Relaxed surfaces of PtPbSe (Pca21)

Miller indices refer to the conventional cell with roughly a = 6.4 Å, b = 6.4 Å, c = 6.4 Å. A slab's termination, or an adsorbate's site, needn't be the most stable one. Unless it was free, the lattice is the bulk crystal's, which may come from another functional.

A (010) slab (8 Pb, 8 Pt and 8 Se atoms), relaxed in r2SCAN+rVV10:
24
Lattice="6.4144 0 0 0 6.4123 0 0 0 25.5713" pbc="T T F"
Se 0.839 1.014 7.236
Se 2.369 4.22 7.236
Pt 2.993 0.063 8.048
Pt 0.214 3.27 8.048
Pb 4.073 2.459 8.62
Pb 5.548 5.665 8.62
Pb 0.878 2.263 10.493
Pb 2.329 5.47 10.493
Pt 3.354 3.113 11.246
Pt 6.268 6.319 11.246
Se 4.013 0.769 11.94
Se 5.609 3.975 11.94
Se 0.806 0.769 13.631
Se 2.402 3.975 13.631
Pt 0.146 3.113 14.325
Pt 3.061 6.319 14.325
Pb 4.085 2.263 15.078
Pb 5.536 5.47 15.078
Pb 0.866 2.459 16.952
Pb 2.341 5.665 16.952
Pt 6.2 0.063 17.523
Pt 3.421 3.27 17.523
Se 4.046 1.014 18.335
Se 5.576 4.22 18.335
